Relaxed structures from a DFT study of an O vacancy near the interface of amorphous Al2O3 on amorphous SiO2

They can include metastable forms and reference structures, such as a clean host or a free molecule. Learned potentials proposed many of the starting structures, and made any amorphous part.

A periodic cell (Al104O295Si70), relaxed in HSE06:
469
Lattice="11 11 0 -11 11 0 0 0 24.3453" pbc="T T T"
Al 2.382 19.428 0.047
Al 2.491 2.906 0.131
Al 2.354 8.443 0.05
Al -5.635 12.011 0.115
Al 5.347 12.015 0.133
O 2.871 6.349 0.208
Al 2.486 13.911 0.159
O 2.877 17.339 0.226
Si -3.883 7.418 0.266
Si 7.112 7.429 0.275
O 1.03 1.957 0.364
Si -2.128 5.147 0.424
O -6.816 8.723 0.352
O 4.153 8.741 0.363
O 1.024 12.969 0.389
O -6.937 13.146 0.491
O 4.064 13.169 0.522
Si -2.109 16.175 0.457
O -8.626 10.306 0.602
O 2.328 10.318 0.612
Al -5.01 15.831 0.596
Al 5.975 15.823 0.603
Al -10.132 11.223 0.768
Al 0.817 11.236 0.776
Al -0.502 2.799 0.859
Al -0.493 13.833 0.885
O -3.378 4.352 1.153
O -4.948 6.549 1.188
O 6.048 6.556 1.195
Al -1.161 7.755 1.235
O -1.525 12.525 1.225
O 9.431 12.528 1.214
O -3.361 15.373 1.172
Al -1.147 18.764 1.236
O -2.915 8.306 1.262
O 8.095 8.319 1.26
O -1.463 6.032 1.644
Al -7.159 10.036 1.598
Al 3.788 10.054 1.607
O 1.854 8.015 1.7
O -5.844 11.207 1.727
O 5.119 11.204 1.742
O -1.456 17.053 1.693
O 1.867 19.013 1.693
O 2.635 3.683 1.756
O 2.611 14.681 1.793
Al 2.377 6.337 1.933
Al 2.379 17.339 1.955
O -5.574 15.085 2.061
O 5.414 15.107 2.091
Al -6.837 13.928 2.166
Al 4.152 13.948 2.199
O -0.091 3.533 2.41
O -0.1 14.576 2.435
O -10.382 10.874 2.516
O 0.6 10.876 2.535
O -0.49 8.516 2.608
Al -2.489 12.281 2.597
Al 8.485 12.274 2.596
O -0.466 19.534 2.599
Al 7.421 9.103 2.828
O -3.489 10.844 2.809
O 7.469 10.844 2.799
O 1.181 5.531 2.92
Al -5.568 6.787 2.927
Al 5.413 6.782 2.932
Al -3.582 9.097 2.852
Al 1.236 9.193 2.888
Al 1.279 20.213 2.869
Al -3.885 4.111 3.009
Al -0.692 5.135 2.984
O -5.189 8.468 2.956
O 5.831 8.452 2.985
Al -3.89 15.121 3.014
O 1.183 16.562 2.977
O -3.914 13.28 3.104
O 7.053 13.271 3.113
Al -0.703 16.164 3.066
Al 1.52 3.683 3.172
O 3.665 6.453 3.193
O -7.919 9.886 3.168
O 3.048 9.895 3.188
Al 1.503 14.723 3.219
O 3.685 17.454 3.197
Al -5.072 11.872 3.263
Al 5.9 11.857 3.277
O -6.591 12.987 3.628
O 4.367 12.975 3.644
O -2.254 4.38 3.683
O -2.27 15.411 3.73
Al 0.312 0.89 3.931
O 1.657 1.997 3.873
O -4.646 5.612 3.924
Al 0.293 11.877 3.944
O -4.692 16.583 3.918
O 9.578 12.336 3.992
O -1.396 12.434 3.999
O 1.561 13.065 4.01
O -2.607 8.378 4.099
O 8.42 8.418 4.086
O -0.82 6.231 4.331
Al -0.809 7.962 4.349
Al -0.775 19.023 4.321
O 2.738 4.073 4.428
O 2.783 15.085 4.43
O -0.818 17.293 4.416
O 0.952 8.561 4.527
O 1.021 19.559 4.501
Al -7.134 10.296 4.677
Al 3.828 10.303 4.706
O -5.452 10.823 4.666
O 5.52 10.836 4.707
Al 2.995 5.758 4.78
Al 3.046 16.766 4.792
Al -7.863 13.343 4.983
Al 3.124 13.355 5.012
Al -1.872 5.156 5.348
Al -1.625 13.529 5.378
O -0.285 14.668 5.44
Al -1.876 16.221 5.427
Al -1.585 2.313 5.459
O -0.109 3.221 5.458
O -10.763 10.908 5.46
O 0.219 10.905 5.47
O -7.399 8.809 5.611
O 3.5 8.83 5.636
O -8.018 11.533 5.587
O 2.954 11.551 5.619
Al 7.744 8.191 5.719
Al -4.836 16.905 5.745
O 4.356 5.682 5.829
Al -4.769 5.936 5.755
Al -3.067 8.195 5.821
O 4.417 16.724 5.837
O -3.081 17.418 5.936
O -3.001 6.351 5.997
Al 1.822 8.339 5.998
Al 1.921 19.349 5.958
O -2.619 3.601 6.054
O 1.969 6.597 6.132
O 5.999 7.716 6.059
O 7.95 9.97 6.13
O -2.995 10.057 6.086
O -2.706 14.713 6.097
O 2.007 17.606 6.141
O -4.859 7.729 6.173
O -1.17 8.243 6.192
Al -4.491 11.018 6.198
O -1.037 19.447 6.162
Al 6.487 10.993 6.256
Al -1.343 10.598 6.425
Al 9.68 10.391 6.457
O -4.436 12.662 6.52
Al -9.412 11.16 6.582
Al 1.559 11.169 6.619
O 6.563 12.626 6.65
O -0.709 5.426 6.735
O -1.472 12.379 6.698
O -7.506 13.943 6.685
O 3.498 13.99 6.695
O 9.463 12.172 6.785
Al -6.235 8.527 6.893
Al 4.677 8.5 6.887
Al -0.023 3.877 7.05
O -4.953 15.579 7.025
O 6.112 15.557 6.979
O -0.898 16.623 6.983
Al -0.115 15.08 7.129
Al -3.951 14.147 7.159
Al 7.121 14.139 7.159
Al 4.295 4.529 7.278
O -9.283 9.527 7.34
O 5.597 9.934 7.275
O -5.365 9.995 7.266
Al 4.371 15.539 7.274
O 1.652 9.533 7.378
Al -0.883 18.264 7.511
Al -1.178 6.887 7.602
O 1.247 1.43 7.726
O 1.538 4.217 7.702
O 1.23 12.513 7.688
O 1.509 15.295 7.679
Al 1.827 5.93 7.846
Al 1.933 16.977 7.887
O 10.078 10.388 8.21
O -0.939 10.587 8.154
Al 2.475 13.847 8.228
Al 2.504 2.791 8.27
O 3.523 5.849 8.345
Al -0.525 12.418 8.345
O 3.621 16.874 8.34
Al -0.512 1.254 8.363
O -0.887 3.063 8.39
O -0.954 14.199 8.416
O 0.459 6.947 8.463
O -2.215 8.128 8.518
O -6.986 8.748 8.513
O 3.965 8.704 8.521
O 0.634 18.108 8.453
O -2.127 18.909 8.591
O -2.275 5.701 8.756
O -3.725 14.182 8.949
Al -8.547 9.387 9.016
Al 2.421 9.381 9.026
Al 5.721 9.481 9.007
Al -5.273 9.609 9.011
O 7.368 14.306 8.952
O -6.79 14.577 8.976
O 4.275 14.617 8.972
Al -2.055 9.731 9.208
Al -2.013 4.046 9.341
Al 8.928 9.557 9.277
O -3.67 10.389 9.341
Al -3.231 17.665 9.323
Al -3.227 7.015 9.418
O 7.326 10.247 9.354
Al -2.188 15.172 9.354
O 6.252 7.775 9.517
O -4.762 7.915 9.625
O 5.071 11.013 9.71
O -5.933 11.115 9.724
Al -5.219 14.607 9.845
Al 5.848 14.632 9.841
O 1.931 13.747 9.921
O 1.903 2.71 9.954
O -8.553 10.857 9.972
O 2.428 10.871 9.955
Al 3.696 5.329 10.146
Al 3.764 16.327 10.134
O 1.79 16.473 10.119
O -0.164 0.974 10.181
O 1.745 5.442 10.191
Al 0.677 6.87 10.245
O -0.162 12.072 10.161
O 1.883 8.208 10.31
Al 0.738 17.91 10.263
O 1.942 19.237 10.346
O -5.426 16.236 10.429
O 5.639 16.275 10.406
Al 6.668 11.551 10.498
Al -4.322 11.652 10.528
O -1.423 9.88 10.799
Al -9.423 12.218 10.826
Al 1.587 12.255 10.801
O -1.212 4.149 10.888
O 9.54 9.808 10.861
O -2.701 12.209 10.948
O 8.287 12.154 10.866
O -1.281 15.164 10.874
O -3.209 6.743 11.144
O 4.012 6.878 11.095
Al -6.96 10.834 11.12
Al 4.022 10.808 11.103
O -5.095 13.395 11.142
O 5.918 13.369 11.089
O -3.198 17.757 11.114
O 4.032 17.864 11.126
Al 5.893 6.945 11.168
Al -5.115 6.96 11.225
O -0.676 7.239 11.199
Si -1.327 11.423 11.19
Si 9.644 11.361 11.194
O -0.647 18.234 11.174
Al 1.499 3.939 11.287
Al 1.535 14.974 11.252
Si 2.931 7.967 11.615
Si 2.982 18.989 11.644
O 3.299 4.137 11.702
O 3.335 15.156 11.667
O -7.257 9.325 11.893
O 3.656 9.32 11.886
O 5.795 10.898 11.943
O -5.183 10.922 11.951
O -7.926 11.962 12.08
O 3.089 11.974 12.055
Si -1.934 18.069 12.121
O 0.92 2.334 12.196
O -3.405 3.946 12.199
Si -1.94 7.061 12.16
O 0.961 13.391 12.175
O -3.43 14.985 12.293
Si -1.829 4.272 12.38
Si -1.846 15.292 12.38
O 0.887 4.925 12.622
Si 6.44 13.93 12.576
Si -4.581 13.958 12.633
O 0.933 15.998 12.552
O 6.027 7.766 12.731
O -0.768 11.624 12.692
O 10.146 11.601 12.709
O 2 7.339 12.754
O -4.969 7.748 12.793
O 2.047 18.39 12.795
O -1.759 5.729 13.05
O -1.728 16.753 13.034
O -2.408 19.234 13.136
O -2.409 8.237 13.157
Si -0.242 1.979 13.307
Si 3.684 4.01 13.296
Si -0.197 13.021 13.291
O 5.322 14.844 13.308
Si 3.72 15.015 13.263
O -1.286 3.175 13.401
O -1.253 14.202 13.384
O -5.715 14.849 13.363
Si -4.908 11.238 13.513
Si 6.094 11.227 13.497
O -4.155 12.685 13.542
O 6.864 12.668 13.497
Si 1.632 5.964 13.568
Si 1.669 16.988 13.556
Si -7.766 12.088 13.713
Si 3.248 12.096 13.689
Si -3.909 8.403 13.802
Si 7.085 8.394 13.761
O -7.904 13.669 14.015
O 3.125 13.681 13.985
O 3.088 16.293 14.031
O 3.053 5.29 14.062
O -4.104 10.005 14.123
O 6.899 9.997 14.102
O -6.353 11.482 14.193
O 4.658 11.493 14.184
O 2.139 11.208 14.438
O -8.873 11.194 14.459
O 0.131 1.714 14.845
O 0.676 6.42 14.764
O 0.173 12.755 14.831
O 0.704 17.395 14.76
O 7.003 7.706 15.223
O -3.966 7.717 15.264
Si -9.946 11.63 15.59
Si 1.07 11.645 15.574
O 0.248 10.395 16.133
Si -0.012 6.535 16.198
Si 0.003 17.52 16.188
O 0.251 21.372 16.151
O -1.195 5.451 16.438
O -0.643 8.009 16.427
O -1.177 16.434 16.43
O -0.633 18.991 16.419
Si 6.86 7.832 16.818
O -9.18 12.333 16.799
O 1.845 12.331 16.788
Si -4.134 7.836 16.857
Si -0.303 9.358 17.241
O 1.144 6.289 17.285
O -5.598 7.284 17.262
O 5.405 7.278 17.254
O -3.906 9.412 17.303
O 7.094 9.409 17.262
O 1.156 17.287 17.281
Si -0.305 20.333 17.25
O -3.192 17.727 17.521
O -3.202 6.723 17.566
O -2.846 12.189 17.578
O 8.161 12.178 17.578
O 1.695 3.751 17.69
Si -2.156 5.518 17.748
O 1.699 14.75 17.681
Si -2.151 16.523 17.73
O -2.798 4.009 17.929
O -7.791 8.31 17.933
O 3.212 8.313 17.921
O -2.8 15.018 17.921
O -1.55 9.989 18.027
O 9.441 9.961 18.027
Si 7.962 10.576 18.038
Si 1.864 2.221 18.12
Si -3.034 10.592 18.056
Si 1.873 13.22 18.11
Si 1.86 5.247 18.263
O 3.419 5.684 18.284
Si -6.78 7.099 18.31
Si 4.222 7.103 18.301
Si 1.861 16.242 18.261
O 3.421 16.679 18.289
O 0.728 9.008 18.419
O 0.72 19.99 18.435
Si -2.986 13.527 18.555
Si 8.02 13.514 18.56
O -7.703 13.004 18.839
O 3.303 13.012 18.839
O -1.254 6.052 18.991
Si -8.791 8.99 18.993
Si 2.215 8.998 18.98
O -1.259 17.065 18.978
O 0.752 1.691 19.198
O -8.361 10.503 19.243
O 2.647 10.511 19.224
O 0.756 12.688 19.18
O -4.472 13.298 19.194
O 6.538 13.28 19.205
O -3.712 10.781 19.527
O 7.274 10.752 19.506
O 1.116 5.253 19.711
O 1.106 16.25 19.703
O -1.934 2.429 19.82
O -1.943 13.439 19.817
O -6.286 7.248 19.863
O 4.715 7.259 19.855
Si -7.667 11.784 19.903
Si 3.335 11.787 19.897
Si 6.343 11.941 20.116
Si -4.661 11.966 20.119
O -6.16 11.416 20.204
O 4.837 11.412 20.205
Si -0.331 5.736 20.282
O 2.343 8.132 20.345
Si -0.34 16.744 20.271
O 2.339 19.119 20.354
Si 0.804 1.379 20.803
Si 0.803 12.391 20.788
O -1.266 4.69 21.072
Si -7.339 7.516 21.071
Si 3.663 7.527 21.065
O -1.283 15.704 21.06
Si -1.414 3.12 21.202
O -8.61 12.213 21.174
O 2.386 12.21 21.165
Si -1.408 14.131 21.193
O -0.019 0.096 21.309
O -0.04 11.124 21.299
O -0.025 6.832 21.395
O -0.028 17.835 21.387
O 0.097 13.629 21.534
O 0.079 2.598 21.564
O 6.652 12.302 21.628
O -4.363 12.361 21.627
O 3.364 6.208 21.932
O 3.361 17.202 21.945
O -6.696 8.627 22.053
O 4.306 8.629 22.057
O -1.085 8.978 22.118
O -1.088 19.968 22.148
O -2.433 2.817 22.413
O -2.4 13.812 22.422
Si -0.907 10.514 22.538
Si -0.002 7.875 22.612
Si 10.111 10.505 22.556
Si -0.001 18.859 22.621
O -2.347 11.21 22.723
O 8.684 11.222 22.75
Si -3.283 12.514 22.795
Si 7.715 12.501 22.803
O 1.505 8.366 22.924
O 1.506 19.347 22.936
O 2.493 4.076 23.252
Si 3.424 5.377 23.313
Si -5.944 9.154 23.346
O 2.48 15.073 23.273
Si 3.418 16.368 23.325
Si 5.033 9.165 23.36
O -5.867 10.723 23.365
O 5.096 10.736 23.377
O -4.537 8.368 23.524
O 6.446 8.388 23.55
O -6.044 15.929 23.61
O 4.947 15.91 23.615
O -3.015 6.23 23.895
O -3.009 17.245 23.917
O -0.193 10.521 23.967
O -0.166 21.505 23.982
O -0.525 7.373 24.056
O -0.523 18.339 24.062
O -1.03 4.156 24.237
O -4.115 12.747 24.156
O 6.87 12.736 24.155
O -1.019 15.183 24.257

A periodic cell (Al104O295Si70, charge -1, net moment 1 μB), relaxed in HSE06:
469
Lattice="11 11 0 -11 11 0 0 0 24.3453" pbc="T T T"
Al 2.337 8.707 0.035
Al 2.366 19.438 0.05
Al 2.5 2.889 0.12
Al -5.624 12.016 0.129
Al 5.31 11.987 0.146
Si 7.102 7.409 0.188
Al 2.503 13.95 0.17
O 2.864 17.37 0.216
O 1.017 1.965 0.329
O 2.989 6.124 0.28
Si -3.875 7.441 0.273
O 4.157 8.669 0.259
Si -2.125 5.169 0.42
O -6.831 8.736 0.359
O 1.054 12.992 0.409
Si -2.108 16.17 0.424
O -6.919 13.15 0.498
O 4.07 13.191 0.528
O -8.645 10.318 0.584
Al -5.006 15.805 0.57
Al 5.977 15.846 0.602
O 2.515 10.383 0.69
Al -10.155 11.236 0.739
Al -0.5 2.822 0.843
Al 0.985 11.264 0.834
Al -0.488 13.83 0.884
O -3.377 4.367 1.139
O 6.05 6.546 1.135
O -4.938 6.57 1.194
Al -1.144 7.759 1.237
O 8.035 8.339 1.18
O -1.55 12.551 1.212
O 9.422 12.551 1.17
O -3.357 15.375 1.151
Al -1.198 18.803 1.211
O -2.898 8.33 1.259
O 1.878 8.036 1.617
Al -7.184 10.065 1.594
O -1.462 17.076 1.64
O -1.475 6.046 1.652
O -5.849 11.211 1.737
O 1.836 19.027 1.692
O 2.613 3.632 1.757
Al 4.079 9.784 1.758
O 5.142 11.203 1.754
O 2.627 14.735 1.79
Al 2.374 6.346 1.891
Al 2.37 17.354 1.953
O -5.58 15.104 2.057
O 5.419 15.135 2.09
Al -6.84 13.938 2.169
Al 4.155 13.974 2.201
O -0.094 3.546 2.398
O -0.104 14.591 2.424
O -10.381 10.908 2.49
O 0.648 10.86 2.543
O -0.456 8.515 2.599
Al -2.491 12.301 2.598
Al 8.486 12.29 2.56
O -0.535 19.607 2.564
O 5.591 8.605 2.651
Al 7.305 9.141 2.733
Al 5.367 6.83 2.84
Al -3.578 9.121 2.846
O -3.5 10.866 2.804
O 7.466 10.868 2.772
O 1.175 5.55 2.892
Al -5.568 6.802 2.934
Al 1.287 9.179 2.883
Al 1.244 20.234 2.862
Al -3.887 4.131 3.006
Al -0.689 5.149 2.987
O -5.177 8.479 2.968
Al -3.894 15.159 2.999
Al -0.704 16.196 3.012
O 1.178 16.57 2.963
O -3.917 13.305 3.111
O 7.067 13.295 3.103
Al 1.518 3.708 3.174
O 3.643 6.506 3.183
O 3.076 9.82 3.214
O -7.933 9.916 3.165
Al 1.496 14.724 3.219
O 3.683 17.468 3.189
Al -5.073 11.889 3.271
Al 5.9 11.897 3.274
O -6.591 13.003 3.631
O -2.257 4.399 3.679
O 4.401 13.023 3.65
O -2.276 15.451 3.697
Al 0.317 0.914 3.914
O 1.646 2.038 3.906
O -4.647 5.626 3.934
Al 0.329 11.878 3.944
O 9.588 12.377 3.945
O 1.639 13.029 3.902
O -4.704 16.693 3.86
O 8.197 8.326 3.957
O -1.381 12.393 3.981
O -2.594 8.408 4.088
O -0.828 6.261 4.328
Al -0.798 7.99 4.336
O -0.85 17.33 4.334
Al -0.866 19.067 4.269
O 2.765 4.11 4.41
O 2.758 15.098 4.441
O 0.971 8.545 4.519
O 0.98 19.552 4.462
Al -7.144 10.317 4.682
Al 3.813 10.306 4.723
O 5.496 10.84 4.668
O -5.454 10.864 4.692
Al 3.015 5.794 4.781
Al 3.032 16.782 4.783
Al -7.86 13.367 4.983
Al 3.133 13.369 5.004
Al -1.873 5.184 5.345
Al -1.616 2.384 5.388
O -0.171 3.355 5.395
O -10.736 10.949 5.424
Al -1.56 13.422 5.415
O -0.108 14.387 5.417
Al -1.898 16.269 5.364
O 0.245 10.893 5.464
O -7.459 8.828 5.601
O 3.504 8.827 5.645
O -8.007 11.562 5.601
O 2.954 11.566 5.614
Al 7.876 8.256 5.731
Al -4.816 16.99 5.721
O 4.37 5.778 5.843
Al -4.784 5.952 5.765
Al -3.105 8.221 5.798
O 4.401 16.726 5.831
O -3.069 17.425 5.936
Al 1.835 19.353 5.94
O -1.241 19.627 5.921
O -2.662 3.646 6.041
O -3.004 6.394 5.997
Al 1.829 8.338 5.999
O 1.957 6.596 6.13
O -4.897 7.744 6.147
O 6.055 7.796 6.062
O -3.026 10.046 6.107
O 7.872 10.087 6.072
O -2.591 14.682 6.068
O 1.995 17.613 6.113
O -1.164 8.336 6.188
Al -4.493 11.046 6.241
Al 6.428 11.051 6.237
Al 9.636 10.419 6.357
Al -1.317 10.46 6.443
Al -9.419 11.164 6.57
Al 1.571 11.162 6.616
O 6.48 12.695 6.601
O -0.726 5.473 6.738
O 9.468 12.232 6.694
O -1.478 12.261 6.721
O -4.388 12.669 6.658
O -7.507 13.988 6.676
O 3.502 13.987 6.698
O -0.76 16.529 6.775
Al -6.284 8.536 6.867
Al 4.698 8.521 6.886
O -4.933 15.547 6.877
Al -0.05 3.915 7.026
Al -0.051 14.96 7.05
O 6.092 15.61 7.024
Al 7.085 14.171 7.149
Al -3.86 14.2 7.157
Al 4.341 4.558 7.262
O -9.324 9.524 7.337
O -5.408 9.999 7.255
O 5.514 10.022 7.269
Al 4.337 15.555 7.279
O 1.642 9.526 7.375
Al -1.193 6.911 7.615
O 1.24 1.457 7.691
O 1.511 4.23 7.688
O 1.26 12.468 7.725
O 1.527 15.261 7.698
Al 1.824 5.937 7.841
Al 1.87 16.966 7.815
O 10.037 10.451 8.127
Al 2.494 2.812 8.229
O -0.916 10.507 8.186
Al -1.187 17.507 8.151
Al -0.539 1.27 8.289
O 3.518 5.858 8.345
Al -0.51 12.338 8.346
Al 2.493 13.829 8.263
O 3.549 16.869 8.344
O -0.911 3.081 8.356
O -0.879 14.112 8.385
O 0.452 6.961 8.462
O -2.243 8.117 8.522
O -7.016 8.735 8.501
O 3.944 8.728 8.51
O 0.544 17.953 8.522
O -2.229 18.94 8.546
O -2.3 5.692 8.75
O -3.598 14.426 8.941
Al -8.586 9.36 9.002
Al 2.4 9.375 9.028
Al -5.309 9.588 8.994
Al 5.658 9.606 9.005
O 7.34 14.292 8.95
O -6.708 14.627 8.957
O 4.245 14.615 8.987
Al 8.9 9.597 9.174
Al -2.083 9.713 9.228
Al -2.04 4.037 9.327
O 7.302 10.343 9.287
O -3.703 10.368 9.325
Al -1.945 15.227 9.338
Al -3.521 17.862 9.259
Al -3.26 6.996 9.409
O -4.789 7.898 9.619
O 6.124 7.993 9.716
O -5.966 11.09 9.714
O 5.035 11.111 9.734
Al 5.821 14.626 9.848
Al -5.13 14.695 9.828
O 1.937 2.712 9.924
O -8.586 10.83 9.965
O 2.414 10.844 9.99
O 1.932 13.716 9.96
O -0.178 0.995 10.126
Al 3.704 5.328 10.14
Al 3.719 16.314 10.142
O 1.734 5.437 10.175
Al 0.668 6.864 10.239
O -0.174 12.025 10.184
O 1.807 16.42 10.24
O 1.866 8.207 10.323
Al 0.74 17.836 10.306
O 1.923 19.199 10.332
O 5.614 16.267 10.407
Al -4.356 11.635 10.504
Al 6.666 11.59 10.504
O -5.431 16.292 10.464
O 9.513 9.821 10.771
O -1.482 9.863 10.832
Al -9.441 12.218 10.776
Al 1.568 12.226 10.821
O -1.245 4.141 10.874
O -2.73 12.198 10.903
O 8.283 12.181 10.888
O -1.231 15.092 10.935
O -3.226 6.731 11.139
O 3.964 6.861 11.146
Al -6.996 10.809 11.105
Al 4.01 10.808 11.128
Si 9.641 11.361 11.14
O -5.068 13.412 11.078
O 5.912 13.38 11.115
O -3.239 17.731 11.051
O 4.019 17.854 11.132
Al -5.139 6.946 11.217
Al 5.833 6.984 11.25
O -0.691 7.232 11.185
Si -1.366 11.412 11.197
O -0.656 18.234 11.182
Al 1.507 3.936 11.265
Al 1.54 14.93 11.314
Si 2.899 7.973 11.637
Si 2.955 18.968 11.637
O 3.297 4.129 11.682
O 3.346 15.11 11.722
O -7.303 9.313 11.905
O 3.65 9.313 11.909
O -5.211 10.916 11.934
O 5.807 10.882 11.945
Si -1.952 7.048 12.147
O -7.934 11.96 12.061
O 3.081 11.967 12.087
Si -1.978 18.058 12.067
O 0.916 2.336 12.152
O -3.423 3.959 12.235
O 0.937 13.342 12.211
O -3.428 14.974 12.288
Si -1.841 4.262 12.372
Si -1.846 15.276 12.41
O 0.892 4.92 12.605
Si -4.58 13.942 12.591
Si 6.434 13.927 12.605
O 0.926 15.922 12.644
O -0.855 11.63 12.714
O 10.177 11.573 12.654
O 1.961 7.357 12.781
O -4.985 7.744 12.78
O 6.002 7.718 12.833
O 2.021 18.344 12.779
O -1.751 5.72 13.04
O -1.768 16.76 13.012
O -2.438 19.233 13.084
O -2.42 8.22 13.151
Si -0.241 1.96 13.262
Si 3.681 3.999 13.272
Si -0.236 13.004 13.318
O -5.721 14.817 13.332
Si 3.721 14.997 13.313
O -1.288 3.151 13.373
O -1.268 14.207 13.449
O 5.323 14.822 13.371
Si -4.92 11.229 13.491
Si 6.098 11.212 13.5
O -4.155 12.669 13.501
O 6.867 12.653 13.506
Si 1.627 5.954 13.561
Si 1.668 16.96 13.587
Si -7.771 12.085 13.69
Si 3.247 12.084 13.716
Si -3.921 8.394 13.785
Si 7.098 8.383 13.793
O 3.057 5.285 14.039
O -7.921 13.665 13.996
O 3.121 13.664 14.038
O -4.118 9.996 14.105
O 6.897 9.985 14.125
O 3.096 16.288 14.073
O -6.356 11.489 14.182
O 4.663 11.477 14.191
O -8.866 11.182 14.447
O 2.144 11.189 14.469
O 0.131 1.695 14.803
O 0.676 6.377 14.776
O 0.712 17.405 14.789
O 0.149 12.717 14.851
O -3.98 7.701 15.245
O 7.086 7.71 15.267
Si -9.944 11.627 15.566
Si 1.058 11.619 15.588
O 0.24 10.361 16.13
O 0.253 21.374 16.142
Si -0.018 6.515 16.202
Si 0.004 17.517 16.212
O -1.196 5.428 16.448
O -0.657 7.987 16.427
O -1.186 16.441 16.449
O -0.626 18.99 16.448
Si -4.136 7.828 16.835
O -9.184 12.348 16.772
O 1.809 12.301 16.818
Si 6.877 7.828 16.853
O 5.404 7.279 17.242
Si -0.311 9.334 17.243
O 1.129 6.296 17.303
O -5.594 7.272 17.258
O -3.904 9.407 17.261
O 7.097 9.404 17.311
O 1.154 17.269 17.305
Si -0.294 20.345 17.254
O -3.197 6.725 17.553
O -2.845 12.183 17.598
O 8.165 12.179 17.586
O -3.201 17.715 17.581
O 1.68 3.757 17.687
O 1.727 14.732 17.697
Si -2.162 5.513 17.751
Si -2.146 16.517 17.76
O -2.816 4.011 17.929
O -7.794 8.287 17.914
O 3.224 8.33 17.929
O -1.559 9.97 18.026
O 9.454 9.973 18.033
Si -3.042 10.576 18.04
O -2.787 15.009 17.956
Si 1.855 2.223 18.101
Si 7.974 10.581 18.062
Si 1.885 13.2 18.128
Si 1.847 5.248 18.271
O 3.406 5.688 18.271
Si -6.775 7.09 18.306
Si 4.221 7.101 18.294
Si 1.876 16.226 18.275
O 3.435 16.666 18.296
O 0.725 8.993 18.419
O 0.74 20.023 18.436
Si -2.961 13.514 18.59
Si 8.009 13.517 18.563
O -7.713 13.017 18.83
O 3.325 12.959 18.823
O -1.269 6.045 19
Si -8.766 9.001 18.977
Si 2.206 8.971 18.999
O -1.235 17.06 18.994
O 0.739 1.678 19.166
O -8.29 10.504 19.196
O 0.782 12.701 19.226
O 6.521 13.277 19.189
O 2.618 10.477 19.318
O -4.427 13.286 19.271
O -3.752 10.729 19.495
O 7.31 10.77 19.538
O 1.098 5.243 19.719
O 1.128 16.233 19.72
O -1.955 2.447 19.83
O 4.72 7.226 19.845
O -1.892 13.422 19.827
O -6.282 7.259 19.857
Si -7.665 11.799 19.896
Si 3.353 11.765 19.917
Si 6.348 11.948 20.122
O 4.857 11.376 20.193
Si -4.635 11.928 20.152
Si -0.346 5.734 20.294
O 2.325 8.046 20.325
O -6.164 11.479 20.262
Si -0.315 16.737 20.286
O 2.354 19.147 20.348
Si 0.781 1.391 20.776
Si 0.851 12.406 20.832
O -1.294 4.703 21.093
Si -7.331 7.535 21.07
Si 3.667 7.497 21.058
O -1.257 15.695 21.07
Si -1.421 3.127 21.215
O -8.641 12.188 21.15
O 2.442 12.256 21.19
Si -1.393 14.126 21.212
O -0.086 0.139 21.281
O -0.039 6.845 21.394
O 0.06 11.11 21.351
O -0.004 17.833 21.395
O 0.094 2.637 21.525
O 6.634 12.363 21.623
O 0.102 13.614 21.587
O -4.245 12.186 21.662
O 3.359 17.22 21.936
O 3.412 6.206 21.971
O 4.291 8.685 21.959
O -6.678 8.637 22.051
O -1.079 19.977 22.096
O -1.039 9.006 22.186
O -2.403 2.781 22.442
O -2.429 13.835 22.409
Si 10.071 10.513 22.531
Si 0.024 7.862 22.631
Si -0.782 10.527 22.619
Si 0.007 18.885 22.607
O 8.621 11.181 22.739
Si -3.219 12.495 22.845
Si 7.69 12.493 22.819
O 1.54 8.345 22.925
O -2.181 11.272 22.869
O 1.515 19.37 22.921
O 2.569 3.988 23.176
Si 3.493 5.295 23.31
Si 5.038 9.145 23.28
O 2.485 15.097 23.268
Si 3.415 16.397 23.323
O 6.434 8.327 23.428
Si -5.954 9.169 23.359
O -5.892 10.738 23.377
O 5.148 10.711 23.362
O -4.538 8.398 23.542
O -5.956 15.841 23.525
O 4.947 15.949 23.616
O -3.01 6.258 23.892
O -2.993 17.229 23.861
O -0.189 21.522 23.947
O 0.008 10.492 24.015
O -0.531 18.398 24.049
O -0.502 7.348 24.065
O -1.023 4.187 24.225
O -4.099 12.737 24.171
O 6.836 12.726 24.162
O -1.009 15.178 24.241
